Relaxed surfaces of Zn3Ga2Ni5 (C2/m)

Miller indices refer to the conventional cell with roughly a = 13.5 Å, b = 3.8 Å, c = 5.0 Å, beta = 114.2°. A slab's termination, or an adsorbate's site, needn't be the most stable one. Unless it was free, the lattice is the bulk crystal's, which may come from another functional.

A (31-2) slab (10 Ga, 25 Ni and 15 Zn atoms), relaxed in r2SCAN:
50
Lattice="6.8206 0 0 -3.1131 8.2854 0 0 0 22.335" pbc="T T F"
Zn 3.269 0.217 6.839
Zn 5.316 1.866 6.912
Ga 0.608 3.525 6.867
Zn 2.738 5.168 6.864
Ga -1.977 6.85 6.884
Ni 5.116 4.399 7.132
Ni 0.893 1.048 7.156
Ni 2.93 2.694 7.159
Ni 0.357 5.988 7.156
Ni 2.501 7.648 7.163
Ni -0.737 7.441 9.042
Ni 4.477 0.797 9.073
Ga 2.145 1.602 9.131
Ni -0.219 2.442 9.08
Zn 4.266 3.29 9.083
Ni 1.873 4.125 9.08
Ni 3.945 5.778 9.066
Ga 1.604 6.593 9.11
Zn -3.081 8.238 9.13
Zn -0.497 4.911 9.165
Ni 3.416 2.178 11.134
Zn -1.535 6.318 11.139
Ni 1.272 0.513 11.167
Ga 5.741 1.338 11.162
Zn 1.05 2.989 11.168
Ni -1.315 3.799 11.201
Ga 3.18 4.64 11.173
Ni 0.828 5.465 11.168
Ni 2.904 7.131 11.168
Zn 0.523 7.945 11.196
Zn 2.598 1.067 13.17
Ga -0.044 4.376 13.204
Zn 2.069 6.025 13.205
Ga -2.617 7.67 13.225
Ni 4.976 0.199 13.269
Ni 0.228 1.852 13.255
Zn 4.656 2.687 13.252
Ni 2.32 3.535 13.255
Ni 4.444 5.18 13.262
Ni -0.275 6.822 13.294
Ni 3.805 1.579 15.203
Ni -0.829 3.283 15.176
Ni 1.208 4.929 15.179
Ni 3.307 6.615 15.172
Ni -1.37 8.274 15.179
Zn 3.605 4.111 15.423
Zn 6.183 0.809 15.471
Ga 1.492 2.452 15.468
Zn -1.168 5.76 15.496
Ga 0.964 7.413 15.451

A (31-2) slab with H added as an adsorbate (10 Ga, 1 H, 25 Ni and 15 Zn atoms), relaxed in r2SCAN with the first 30 atoms held:
51
Lattice="6.8206 0 0 -3.1131 8.2854 0 0 0 22.335" pbc="T T F"
Zn 3.269 0.217 5.589
Ga 0.608 3.525 5.617
Zn 2.738 5.168 5.614
Ga -1.977 6.85 5.634
Zn 5.316 1.866 5.662
Ni 0.893 1.048 5.906
Ni 2.93 2.694 5.909
Ni 5.116 4.399 5.882
Ni 0.357 5.988 5.906
Ni 2.501 7.648 5.913
Ni 4.477 0.797 7.823
Ni -0.219 2.442 7.83
Zn 4.266 3.29 7.833
Ni 1.873 4.125 7.83
Ni 3.945 5.778 7.816
Ni -0.737 7.441 7.792
Ga 2.145 1.602 7.881
Zn -0.497 4.911 7.915
Ga 1.604 6.593 7.86
Zn -3.081 8.238 7.88
Ni 1.272 0.513 9.917
Ga 5.741 1.338 9.912
Ni 3.416 2.178 9.884
Zn 1.05 2.989 9.918
Ga 3.18 4.64 9.923
Ni 0.828 5.465 9.918
Zn -1.535 6.318 9.889
Ni 2.904 7.131 9.918
Zn 0.523 7.945 9.946
Ni -1.315 3.799 9.951
Zn 2.615 1.07 11.929
Zn 2.069 6.02 11.949
Ni 4.99 0.194 12.014
Ni 0.23 1.852 11.998
Zn 4.661 2.678 11.988
Ni 2.333 3.531 12.003
Ga -0.052 4.361 11.964
Ni 4.448 5.17 12.011
Ni -0.266 6.814 12.033
Ga -2.602 7.666 11.97
Ni 1.749 0.022 13.928
Ni 1.175 4.941 13.929
Ni 3.289 6.638 13.914
Ni 3.812 1.631 14.005
Ni -0.887 3.28 13.975
Zn 6.192 0.802 14.204
Ga 1.463 2.477 14.203
Zn 3.553 4.176 14.167
Zn -1.184 5.798 14.229
Ga 0.951 7.436 14.19
H 4.74 2.638 14.918

A (31-2) slab with H added as an adsorbate (10 Ga, 1 H, 25 Ni and 15 Zn atoms), relaxed in r2SCAN with the first 30 atoms held:
51
Lattice="6.8206 0 0 -3.1131 8.2854 0 0 0 22.335" pbc="T T F"
Zn 3.269 0.217 5.589
Ga 0.608 3.525 5.617
Zn 2.738 5.168 5.614
Ga -1.977 6.85 5.634
Zn 5.316 1.866 5.662
Ni 0.893 1.048 5.906
Ni 2.93 2.694 5.909
Ni 5.116 4.399 5.882
Ni 0.357 5.988 5.906
Ni 2.501 7.648 5.913
Ni 4.477 0.797 7.823
Ni -0.219 2.442 7.83
Zn 4.266 3.29 7.833
Ni 1.873 4.125 7.83
Ni 3.945 5.778 7.816
Ni -0.737 7.441 7.792
Ga 2.145 1.602 7.881
Zn -0.497 4.911 7.915
Ga 1.604 6.593 7.86
Zn -3.081 8.238 7.88
Ni 1.272 0.513 9.917
Ga 5.741 1.338 9.912
Ni 3.416 2.178 9.884
Zn 1.05 2.989 9.918
Ga 3.18 4.64 9.923
Ni 0.828 5.465 9.918
Zn -1.535 6.318 9.889
Ni 2.904 7.131 9.918
Zn 0.523 7.945 9.946
Ni -1.315 3.799 9.951
Zn 2.615 1.059 11.912
Ga -0.034 4.366 11.943
Ni 4.988 0.193 12.01
Ni 0.239 1.85 12.013
Zn 4.676 2.693 12.013
Ni 2.324 3.533 11.997
Ni 4.46 5.178 12.005
Zn 2.065 6.011 11.966
Ni -0.272 6.809 12.043
Ga -2.617 7.665 11.963
Ni 3.301 6.612 13.919
Ni -1.355 8.259 13.919
Ni 3.833 1.576 13.95
Ni -0.787 3.296 13.974
Ni 1.185 4.9 13.977
Zn 3.598 4.108 14.15
Zn 6.2 0.803 14.215
Ga 1.54 2.403 14.174
Zn -1.206 5.803 14.236
Ga 0.981 7.424 14.18
H -0.064 4.408 14.96

A (31-2) slab with CH3 added as an adsorbate (1 C, 10 Ga, 3 H, 25 Ni and 15 Zn atoms), relaxed in r2SCAN with the first 30 atoms held:
54
Lattice="6.8206 0 0 -3.1131 8.2854 0 0 0 22.335" pbc="T T F"
Zn 3.269 0.217 5.589
Ga 0.608 3.525 5.617
Zn 2.738 5.168 5.614
Ga -1.977 6.85 5.634
Zn 5.316 1.866 5.662
Ni 0.893 1.048 5.906
Ni 2.93 2.694 5.909
Ni 5.116 4.399 5.882
Ni 0.357 5.988 5.906
Ni 2.501 7.648 5.913
Ni 4.477 0.797 7.823
Ni -0.219 2.442 7.83
Zn 4.266 3.29 7.833
Ni 1.873 4.125 7.83
Ni 3.945 5.778 7.816
Ni -0.737 7.441 7.792
Ga 2.145 1.602 7.881
Zn -0.497 4.911 7.915
Ga 1.604 6.593 7.86
Zn -3.081 8.238 7.88
Ni 1.272 0.513 9.917
Ga 5.741 1.338 9.912
Ni 3.416 2.178 9.884
Zn 1.05 2.989 9.918
Ga 3.18 4.64 9.923
Ni 0.828 5.465 9.918
Zn -1.535 6.318 9.889
Ni 2.904 7.131 9.918
Zn 0.523 7.945 9.946
Ni -1.315 3.799 9.951
Zn 2.578 1.037 11.947
Ga -0.018 4.368 11.938
Ni 4.991 0.196 12.001
Ni 0.227 1.839 11.993
Zn 4.653 2.678 11.991
Ni 2.335 3.523 11.984
Ni 4.46 5.17 12.006
Zn 2.109 6.03 11.987
Ni -0.272 6.821 12.018
Ga -2.607 7.653 11.986
Ni 3.788 1.563 13.95
Ni -0.812 3.264 13.908
Ni 1.245 4.923 13.928
Ni 3.38 6.628 14.03
Ni -1.423 8.205 14.04
Zn 3.627 4.089 14.146
Ga 0.945 7.406 14.121
Zn 6.14 0.849 14.172
Ga 1.51 2.469 14.16
Zn -1.102 5.678 14.161
C -2.74 7.759 15.708
H 3.687 6.786 16.058
H -1.721 7.843 16.114
H 6.598 0.234 16.232

A (31-2) slab with CH3 added as an adsorbate (1 C, 10 Ga, 3 H, 25 Ni and 15 Zn atoms), relaxed in r2SCAN with the first 30 atoms held:
54
Lattice="6.8206 0 0 -3.1131 8.2854 0 0 0 22.335" pbc="T T F"
Zn 3.269 0.217 5.589
Ga 0.608 3.525 5.617
Zn 2.738 5.168 5.614
Ga -1.977 6.85 5.634
Zn 5.316 1.866 5.662
Ni 0.893 1.048 5.906
Ni 2.93 2.694 5.909
Ni 5.116 4.399 5.882
Ni 0.357 5.988 5.906
Ni 2.501 7.648 5.913
Ni 4.477 0.797 7.823
Ni -0.219 2.442 7.83
Zn 4.266 3.29 7.833
Ni 1.873 4.125 7.83
Ni 3.945 5.778 7.816
Ni -0.737 7.441 7.792
Ga 2.145 1.602 7.881
Zn -0.497 4.911 7.915
Ga 1.604 6.593 7.86
Zn -3.081 8.238 7.88
Ni 1.272 0.513 9.917
Ga 5.741 1.338 9.912
Ni 3.416 2.178 9.884
Zn 1.05 2.989 9.918
Ga 3.18 4.64 9.923
Ni 0.828 5.465 9.918
Zn -1.535 6.318 9.889
Ni 2.904 7.131 9.918
Zn 0.523 7.945 9.946
Ni -1.315 3.799 9.951
Zn 2.071 6.012 11.943
Ni 4.993 0.184 12.014
Zn 2.64 1.067 11.951
Ni 0.236 1.852 11.988
Zn 4.668 2.669 12.015
Ni 2.335 3.532 11.983
Ga -0.063 4.337 11.99
Ni 4.448 5.168 11.992
Ni -0.256 6.798 12.018
Ga -2.586 7.661 11.96
Ni 1.207 4.909 13.924
Ni 3.324 6.59 13.9
Ni -1.316 8.264 13.927
Ni -0.888 3.207 14.039
Zn 6.26 0.724 14.137
Ni 3.892 1.6 14.073
Ga 1.487 2.438 14.131
Zn 3.572 4.149 14.125
Zn -1.15 5.774 14.184
Ga 0.991 7.389 14.173
C 4.629 2.801 15.702
H 4.266 1.824 16.072
H 5.656 2.912 16.087
H 4.031 3.554 16.23

A (31-2) slab with CH3 added as an adsorbate (1 C, 10 Ga, 3 H, 25 Ni and 15 Zn atoms), relaxed in r2SCAN with the first 30 atoms held:
54
Lattice="6.8206 0 0 -3.1131 8.2854 0 0 0 22.335" pbc="T T F"
Zn 3.269 0.217 5.589
Ga 0.608 3.525 5.617
Zn 2.738 5.168 5.614
Ga -1.977 6.85 5.634
Zn 5.316 1.866 5.662
Ni 0.893 1.048 5.906
Ni 2.93 2.694 5.909
Ni 5.116 4.399 5.882
Ni 0.357 5.988 5.906
Ni 2.501 7.648 5.913
Ni 4.477 0.797 7.823
Ni -0.219 2.442 7.83
Zn 4.266 3.29 7.833
Ni 1.873 4.125 7.83
Ni 3.945 5.778 7.816
Ni -0.737 7.441 7.792
Ga 2.145 1.602 7.881
Zn -0.497 4.911 7.915
Ga 1.604 6.593 7.86
Zn -3.081 8.238 7.88
Ni 1.272 0.513 9.917
Ga 5.741 1.338 9.912
Ni 3.416 2.178 9.884
Zn 1.05 2.989 9.918
Ga 3.18 4.64 9.923
Ni 0.828 5.465 9.918
Zn -1.535 6.318 9.889
Ni 2.904 7.131 9.918
Zn 0.523 7.945 9.946
Ni -1.315 3.799 9.951
Zn 2.58 1.068 11.905
Ni 4.979 0.199 12.007
Ni 0.217 1.865 11.987
Zn 4.661 2.693 11.989
Ni 2.33 3.538 12
Ga -0.012 4.396 11.981
Ni 4.456 5.174 11.981
Zn 2.076 6.025 11.988
Ni -0.274 6.824 12.02
Ga -2.648 7.651 12.011
Ni 1.438 0.329 13.932
Ni 3.506 1.966 13.947
Ni -1.083 3.629 13.931
Zn 3.379 4.43 14.123
Ni 0.989 5.322 14.067
Ni 2.967 6.942 14.061
Ga 0.624 7.856 14.093
Zn 5.884 1.171 14.179
Ga 1.202 2.776 14.171
Zn -1.414 6.109 14.164
C 2.328 5.758 15.715
H 1.301 5.619 16.096
H 2.668 6.732 16.109
H 2.938 5 16.224

A (31-2) slab with CH3 added as an adsorbate (1 C, 10 Ga, 3 H, 25 Ni and 15 Zn atoms), relaxed in r2SCAN with the first 30 atoms held:
54
Lattice="6.8206 0 0 -3.1131 8.2854 0 0 0 22.335" pbc="T T F"
Zn 3.269 0.217 5.589
Ga 0.608 3.525 5.617
Zn 2.738 5.168 5.614
Ga -1.977 6.85 5.634
Zn 5.316 1.866 5.662
Ni 0.893 1.048 5.906
Ni 2.93 2.694 5.909
Ni 5.116 4.399 5.882
Ni 0.357 5.988 5.906
Ni 2.501 7.648 5.913
Ni 4.477 0.797 7.823
Ni -0.219 2.442 7.83
Zn 4.266 3.29 7.833
Ni 1.873 4.125 7.83
Ni 3.945 5.778 7.816
Ni -0.737 7.441 7.792
Ga 2.145 1.602 7.881
Zn -0.497 4.911 7.915
Ga 1.604 6.593 7.86
Zn -3.081 8.238 7.88
Ni 1.272 0.513 9.917
Ga 5.741 1.338 9.912
Ni 3.416 2.178 9.884
Zn 1.05 2.989 9.918
Ga 3.18 4.64 9.923
Ni 0.828 5.465 9.918
Zn -1.535 6.318 9.889
Ni 2.904 7.131 9.918
Zn 0.523 7.945 9.946
Ni -1.315 3.799 9.951
Zn 2.611 1.051 11.91
Zn 2.074 6.019 11.938
Ni 4.987 0.191 12.017
Ni 0.232 1.87 12.032
Zn 4.686 2.688 12.03
Ni 2.34 3.521 11.989
Ga -0.043 4.348 11.98
Ni 4.455 5.182 11.989
Ni -0.263 6.794 12.041
Ga -2.608 7.673 11.959
Ni 3.833 1.511 13.942
Ni 1.273 4.898 13.915
Ni 3.332 6.583 13.898
Ni -1.339 8.226 13.924
Ni -0.795 3.258 14.087
Zn 3.616 4.087 14.108
Zn 6.22 0.755 14.194
Ga 1.551 2.391 14.17
Zn -1.15 5.749 14.199
Ga 0.998 7.373 14.196
C -1.17 3.835 15.976
H 4.625 3.747 16.342
H -0.772 4.781 16.36
H -0.586 3.043 16.452

A (510) slab (10 Ga, 25 Ni and 15 Zn atoms), relaxed in r2SCAN:
50
Lattice="5.0081 0 0 -2.1884 11.3004 0 0 0 22.3064" pbc="T T F"
Zn 2.907 1.849 6.842
Ga 1.439 4.103 6.882
Zn -0.004 6.379 6.881
Zn -1.38 8.609 6.865
Ga 2.161 10.882 6.854
Ni 0.4 1.839 7.142
Ni 3.946 4.094 7.124
Ni 2.504 6.335 7.146
Ni 1.118 8.646 7.148
Ni -0.354 10.899 7.142
Ni 3.873 0.888 9.034
Ni 2.43 3.139 9.045
Ga 1.394 0.906 9.109
Zn -0.069 3.167 9.125
Ni 1.042 5.403 9.074
Zn 3.585 5.412 9.109
Ni -0.422 7.687 9.071
Ga 2.1 7.665 9.084
Ni -1.858 9.919 9.067
Zn 0.662 9.952 9.113
Ga 2.073 4.476 11.132
Ni 1.691 8.992 11.12
Ni 1.045 2.227 11.156
Zn 3.56 2.228 11.153
Ni -0.428 4.511 11.186
Zn 0.631 6.752 11.153
Ni 3.135 6.752 11.153
Ga -0.81 9.028 11.174
Ni 0.218 11.277 11.151
Zn 2.711 11.276 11.154
Ga 2.057 1.297 13.197
Zn 0.601 3.552 13.193
Ni 3.121 3.585 13.239
Ga -0.837 5.839 13.223
Ni 1.685 5.817 13.235
Ni 0.22 8.1 13.232
Zn 2.686 8.092 13.197
Zn 1.332 10.337 13.182
Ni 4.587 1.315 13.273
Ni -1.167 10.365 13.262
Ni 3.051 0.364 15.164
Ni 1.617 2.605 15.164
Ni 0.145 4.858 15.158
Ni -1.242 7.169 15.16
Ni 2.325 9.41 15.182
Zn 2.643 4.895 15.441
Zn 1.266 7.125 15.426
Ga -0.176 9.401 15.424
Zn 0.544 0.354 15.465
Ga 4.11 2.622 15.452

A (510) slab with H added as an adsorbate (20 Ga, 1 H, 50 Ni and 30 Zn atoms), relaxed in r2SCAN with the first 60 atoms held:
101
Lattice="10.0163 0 0 -2.1884 11.3004 0 0 0 22.3064" pbc="T T F"
Zn 2.907 1.849 5.592
Zn 7.915 1.849 5.592
Ga 1.439 4.103 5.632
Ga 6.447 4.103 5.632
Zn -0.004 6.379 5.631
Zn 5.005 6.379 5.631
Zn -1.38 8.609 5.615
Zn 3.628 8.609 5.615
Ga 2.161 10.882 5.604
Ga 7.17 10.882 5.604
Ni 0.4 1.839 5.892
Ni 5.408 1.839 5.892
Ni 3.946 4.094 5.874
Ni 8.954 4.094 5.874
Ni 2.504 6.335 5.896
Ni 7.512 6.335 5.896
Ni 1.118 8.646 5.898
Ni 6.126 8.646 5.898
Ni -0.354 10.899 5.892
Ni 4.654 10.899 5.892
Ni 3.873 0.888 7.784
Ni 8.881 0.888 7.784
Ni 2.43 3.139 7.795
Ni 7.438 3.139 7.795
Ni 1.042 5.403 7.824
Ni 6.051 5.403 7.824
Ni -0.422 7.687 7.821
Ga 2.1 7.665 7.834
Ni 4.586 7.687 7.821
Ga 7.108 7.665 7.834
Ni -1.858 9.919 7.817
Ni 3.15 9.919 7.817
Ga 1.394 0.906 7.859
Ga 6.402 0.906 7.859
Zn -0.069 3.167 7.875
Zn 4.939 3.167 7.875
Zn 3.585 5.412 7.859
Zn 8.593 5.412 7.859
Zn 0.662 9.952 7.863
Zn 5.67 9.952 7.863
Ni 1.045 2.227 9.906
Zn 3.56 2.228 9.903
Ni 6.053 2.227 9.906
Zn 8.568 2.228 9.903
Ni -0.428 4.511 9.936
Ga 2.073 4.476 9.882
Ni 4.58 4.511 9.936
Ga 7.081 4.476 9.882
Zn 0.631 6.752 9.903
Ni 3.135 6.752 9.903
Zn 5.64 6.752 9.903
Ni 8.144 6.752 9.903
Ga -0.81 9.028 9.924
Ni 1.691 8.992 9.87
Ga 4.198 9.028 9.924
Ni 6.699 8.992 9.87
Ni 0.218 11.277 9.901
Zn 2.711 11.276 9.904
Ni 5.226 11.277 9.901
Zn 7.719 11.276 9.904
Ga 2.054 1.291 11.943
Ga 7.059 1.299 11.944
Zn 0.597 3.548 11.94
Zn 7.688 8.091 11.945
Zn 1.328 10.328 11.927
Zn 6.332 10.337 11.928
Ni 4.581 1.308 12.015
Ni 9.593 1.313 12.028
Ni 3.119 3.589 11.999
Zn 5.598 3.56 11.958
Ni 8.128 3.581 11.993
Ga -0.841 5.838 11.966
Ni 1.689 5.812 11.989
Ga 4.172 5.838 11.961
Ni 6.684 5.813 11.986
Ni 0.216 8.098 11.977
Zn 2.69 8.079 11.959
Ni 5.221 8.094 11.988
Ni -1.175 10.36 12.011
Ni 3.833 10.365 12.008
Ni 3.021 0.332 13.91
Ni 8.026 0.352 13.913
Ni 1.586 2.575 13.915
Ni 6.588 2.595 13.917
Ni 0.104 4.837 13.906
Ni -1.271 7.148 13.906
Ni 2.299 9.383 13.933
Ni 7.299 9.4 13.931
Ni 5.104 4.864 13.96
Ni 3.752 7.118 13.958
Zn 0.514 0.334 14.218
Zn 5.524 0.332 14.21
Ga 4.079 2.579 14.191
Ga 9.086 2.601 14.204
Zn 2.564 4.844 14.19
Zn 7.62 4.876 14.189
Zn 1.222 7.111 14.164
Zn 6.27 7.125 14.164
Ga -0.214 9.379 14.172
Ga 4.798 9.385 14.173
H 4.151 5.83 14.913

A (510) slab with CH3 added as an adsorbate (1 C, 20 Ga, 3 H, 50 Ni and 30 Zn atoms), relaxed in r2SCAN with the first 60 atoms held:
104
Lattice="10.0163 0 0 -2.1884 11.3004 0 0 0 22.3064" pbc="T T F"
Zn 2.907 1.849 5.592
Zn 7.915 1.849 5.592
Ga 1.439 4.103 5.632
Ga 6.447 4.103 5.632
Zn -0.004 6.379 5.631
Zn 5.005 6.379 5.631
Zn -1.38 8.609 5.615
Zn 3.628 8.609 5.615
Ga 2.161 10.882 5.604
Ga 7.17 10.882 5.604
Ni 0.4 1.839 5.892
Ni 5.408 1.839 5.892
Ni 3.946 4.094 5.874
Ni 8.954 4.094 5.874
Ni 2.504 6.335 5.896
Ni 7.512 6.335 5.896
Ni 1.118 8.646 5.898
Ni 6.126 8.646 5.898
Ni -0.354 10.899 5.892
Ni 4.654 10.899 5.892
Ni 3.873 0.888 7.784
Ni 8.881 0.888 7.784
Ni 2.43 3.139 7.795
Ni 7.438 3.139 7.795
Ni 1.042 5.403 7.824
Ni 6.051 5.403 7.824
Ni -0.422 7.687 7.821
Ga 2.1 7.665 7.834
Ni 4.586 7.687 7.821
Ga 7.108 7.665 7.834
Ni -1.858 9.919 7.817
Ni 3.15 9.919 7.817
Ga 1.394 0.906 7.859
Ga 6.402 0.906 7.859
Zn -0.069 3.167 7.875
Zn 4.939 3.167 7.875
Zn 3.585 5.412 7.859
Zn 8.593 5.412 7.859
Zn 0.662 9.952 7.863
Zn 5.67 9.952 7.863
Ni 1.045 2.227 9.906
Zn 3.56 2.228 9.903
Ni 6.053 2.227 9.906
Zn 8.568 2.228 9.903
Ni -0.428 4.511 9.936
Ga 2.073 4.476 9.882
Ni 4.58 4.511 9.936
Ga 7.081 4.476 9.882
Zn 0.631 6.752 9.903
Ni 3.135 6.752 9.903
Zn 5.64 6.752 9.903
Ni 8.144 6.752 9.903
Ga -0.81 9.028 9.924
Ni 1.691 8.992 9.87
Ga 4.198 9.028 9.924
Ni 6.699 8.992 9.87
Ni 0.218 11.277 9.901
Zn 2.711 11.276 9.904
Ni 5.226 11.277 9.901
Zn 7.719 11.276 9.904
Ga 2.062 1.29 11.942
Ga 7.06 1.307 11.94
Zn 0.606 3.543 11.936
Zn 5.609 3.559 11.94
Zn 7.685 8.092 11.934
Zn 6.343 10.343 11.92
Ni 4.58 1.32 12.014
Ni 9.596 1.314 12.021
Ni 3.126 3.58 11.968
Ni 8.136 3.584 11.997
Ga -0.846 5.832 11.965
Ni 1.679 5.814 11.974
Ni 6.695 5.815 11.986
Ga 4.16 5.859 12.014
Ni 0.215 8.092 11.974
Zn 2.686 8.095 11.968
Ni 5.213 8.087 11.988
Zn 1.349 10.315 11.973
Ni -1.168 10.368 11.992
Ni 3.831 10.366 12.013
Ni 3.041 0.358 13.923
Ni 8.06 0.394 13.906
Ni 1.61 2.578 13.912
Ni 6.611 2.608 13.918
Ni 0.126 4.833 13.896
Ni 5.145 4.844 13.918
Ni -1.268 7.164 13.899
Ni 7.344 9.406 13.922
Ni 3.738 7.229 14.02
Zn 2.626 4.845 14.135
Zn 1.197 7.073 14.123
Ga -0.21 9.405 14.127
Ni 2.365 9.357 14.051
Ga 4.909 9.45 14.087
Zn 0.533 0.351 14.218
Zn 5.544 0.358 14.194
Ga 4.103 2.61 14.204
Ga 9.111 2.621 14.209
Zn 7.639 4.889 14.195
Zn 6.268 7.117 14.162
C 2.626 7.982 15.691
H 3.562 7.531 16.065
H 2.611 9.019 16.073
H 1.816 7.464 16.219

A (510) slab with CH3 added as an adsorbate (1 C, 20 Ga, 3 H, 50 Ni and 30 Zn atoms), relaxed in r2SCAN with the first 60 atoms held:
104
Lattice="10.0163 0 0 -2.1884 11.3004 0 0 0 22.3064" pbc="T T F"
Zn 2.907 1.849 5.592
Zn 7.915 1.849 5.592
Ga 1.439 4.103 5.632
Ga 6.447 4.103 5.632
Zn -0.004 6.379 5.631
Zn 5.005 6.379 5.631
Zn -1.38 8.609 5.615
Zn 3.628 8.609 5.615
Ga 2.161 10.882 5.604
Ga 7.17 10.882 5.604
Ni 0.4 1.839 5.892
Ni 5.408 1.839 5.892
Ni 3.946 4.094 5.874
Ni 8.954 4.094 5.874
Ni 2.504 6.335 5.896
Ni 7.512 6.335 5.896
Ni 1.118 8.646 5.898
Ni 6.126 8.646 5.898
Ni -0.354 10.899 5.892
Ni 4.654 10.899 5.892
Ni 3.873 0.888 7.784
Ni 8.881 0.888 7.784
Ni 2.43 3.139 7.795
Ni 7.438 3.139 7.795
Ni 1.042 5.403 7.824
Ni 6.051 5.403 7.824
Ni -0.422 7.687 7.821
Ga 2.1 7.665 7.834
Ni 4.586 7.687 7.821
Ga 7.108 7.665 7.834
Ni -1.858 9.919 7.817
Ni 3.15 9.919 7.817
Ga 1.394 0.906 7.859
Ga 6.402 0.906 7.859
Zn -0.069 3.167 7.875
Zn 4.939 3.167 7.875
Zn 3.585 5.412 7.859
Zn 8.593 5.412 7.859
Zn 0.662 9.952 7.863
Zn 5.67 9.952 7.863
Ni 1.045 2.227 9.906
Zn 3.56 2.228 9.903
Ni 6.053 2.227 9.906
Zn 8.568 2.228 9.903
Ni -0.428 4.511 9.936
Ga 2.073 4.476 9.882
Ni 4.58 4.511 9.936
Ga 7.081 4.476 9.882
Zn 0.631 6.752 9.903
Ni 3.135 6.752 9.903
Zn 5.64 6.752 9.903
Ni 8.144 6.752 9.903
Ga -0.81 9.028 9.924
Ni 1.691 8.992 9.87
Ga 4.198 9.028 9.924
Ni 6.699 8.992 9.87
Ni 0.218 11.277 9.901
Zn 2.711 11.276 9.904
Ni 5.226 11.277 9.901
Zn 7.719 11.276 9.904
Ga 2.046 1.304 11.94
Ga 7.062 1.285 11.937
Zn 5.608 3.547 11.942
Zn 2.685 8.094 11.938
Zn 1.323 10.342 11.922
Zn 6.337 10.324 11.925
Ni 4.582 1.312 12.028
Ni 9.587 1.311 12.009
Zn 0.588 3.58 11.99
Ni 3.12 3.575 11.984
Ni 8.133 3.581 11.983
Ga -0.826 5.843 11.999
Ni 1.683 5.82 11.975
Ga 4.17 5.838 11.954
Ni 6.698 5.819 11.972
Ni 0.217 8.098 11.985
Ni 5.229 8.095 11.972
Zn 7.716 8.07 11.986
Ni -1.181 10.37 11.999
Ni 3.833 10.356 12.009
Ni 2.997 0.348 13.911
Ni 8.005 0.311 13.909
Ni 6.56 2.529 13.912
Ni 1.565 2.569 13.925
Ni 5.065 4.823 13.903
Ni 3.712 7.127 13.896
Ni 2.26 9.382 13.922
Ni 7.282 9.374 13.938
Ni 0.035 4.865 14.043
Ni -1.278 7.065 14.042
Zn 7.501 4.792 14.106
Zn 1.252 7.118 14.141
Ga -0.233 9.389 14.134
Zn 0.489 0.321 14.207
Zn 5.495 0.302 14.217
Ga 4.06 2.582 14.206
Ga 9.057 2.556 14.18
Zn 2.588 4.851 14.15
Zn 6.2 7.09 14.15
Ga 4.769 9.356 14.166
C -0.304 6.169 15.72
H -0.303 5.142 16.119
H -1.227 6.629 16.11
H 0.527 6.686 16.215

A (510) slab with CH3 added as an adsorbate (1 C, 20 Ga, 3 H, 50 Ni and 30 Zn atoms), relaxed in r2SCAN with the first 60 atoms held:
104
Lattice="10.0163 0 0 -2.1884 11.3004 0 0 0 22.3064" pbc="T T F"
Zn 2.907 1.849 5.592
Zn 7.915 1.849 5.592
Ga 1.439 4.103 5.632
Ga 6.447 4.103 5.632
Zn -0.004 6.379 5.631
Zn 5.005 6.379 5.631
Zn -1.38 8.609 5.615
Zn 3.628 8.609 5.615
Ga 2.161 10.882 5.604
Ga 7.17 10.882 5.604
Ni 0.4 1.839 5.892
Ni 5.408 1.839 5.892
Ni 3.946 4.094 5.874
Ni 8.954 4.094 5.874
Ni 2.504 6.335 5.896
Ni 7.512 6.335 5.896
Ni 1.118 8.646 5.898
Ni 6.126 8.646 5.898
Ni -0.354 10.899 5.892
Ni 4.654 10.899 5.892
Ni 3.873 0.888 7.784
Ni 8.881 0.888 7.784
Ni 2.43 3.139 7.795
Ni 7.438 3.139 7.795
Ni 1.042 5.403 7.824
Ni 6.051 5.403 7.824
Ni -0.422 7.687 7.821
Ga 2.1 7.665 7.834
Ni 4.586 7.687 7.821
Ga 7.108 7.665 7.834
Ni -1.858 9.919 7.817
Ni 3.15 9.919 7.817
Ga 1.394 0.906 7.859
Ga 6.402 0.906 7.859
Zn -0.069 3.167 7.875
Zn 4.939 3.167 7.875
Zn 3.585 5.412 7.859
Zn 8.593 5.412 7.859
Zn 0.662 9.952 7.863
Zn 5.67 9.952 7.863
Ni 1.045 2.227 9.906
Zn 3.56 2.228 9.903
Ni 6.053 2.227 9.906
Zn 8.568 2.228 9.903
Ni -0.428 4.511 9.936
Ga 2.073 4.476 9.882
Ni 4.58 4.511 9.936
Ga 7.081 4.476 9.882
Zn 0.631 6.752 9.903
Ni 3.135 6.752 9.903
Zn 5.64 6.752 9.903
Ni 8.144 6.752 9.903
Ga -0.81 9.028 9.924
Ni 1.691 8.992 9.87
Ga 4.198 9.028 9.924
Ni 6.699 8.992 9.87
Ni 0.218 11.277 9.901
Zn 2.711 11.276 9.904
Ni 5.226 11.277 9.901
Zn 7.719 11.276 9.904
Ga 2.054 1.305 11.944
Ga 7.067 1.286 11.939
Zn 5.601 3.544 11.938
Zn 2.684 8.095 11.939
Zn 1.324 10.341 11.924
Zn 6.342 10.327 11.923
Ni 4.59 1.313 12.028
Ni 9.596 1.308 12.002
Zn 0.585 3.575 11.987
Ni 3.12 3.583 11.991
Ni 8.123 3.583 11.988
Ga -0.838 5.837 11.988
Ni 1.669 5.809 11.984
Ga 4.163 5.84 11.956
Ni 6.691 5.808 11.974
Ni 0.205 8.094 11.992
Ni 5.229 8.102 11.965
Zn 7.711 8.07 11.983
Ni -1.175 10.37 12.002
Ni 3.837 10.36 12.009
Ni 8.041 0.329 13.908
Ni 3.033 0.366 13.916
Ni 1.598 2.593 13.924
Ni 6.605 2.575 13.908
Ni 5.118 4.849 13.897
Ni 3.766 7.158 13.9
Ni 2.314 9.425 13.925
Ni 7.317 9.402 13.936
Ni 0.104 4.911 14.028
Ni -1.21 7.105 14.023
Zn 7.574 4.843 14.147
Zn 6.238 7.125 14.122
Zn 1.323 7.164 14.104
Zn 0.53 0.34 14.211
Zn 5.537 0.347 14.221
Ga 4.092 2.61 14.205
Ga 9.097 2.567 14.154
Zn 2.631 4.885 14.174
Ga -0.192 9.406 14.151
Ga 4.809 9.39 14.174
C -0.973 5.773 15.684
H -0.038 5.316 16.054
H -0.971 6.814 16.055
H 8.236 5.271 16.233
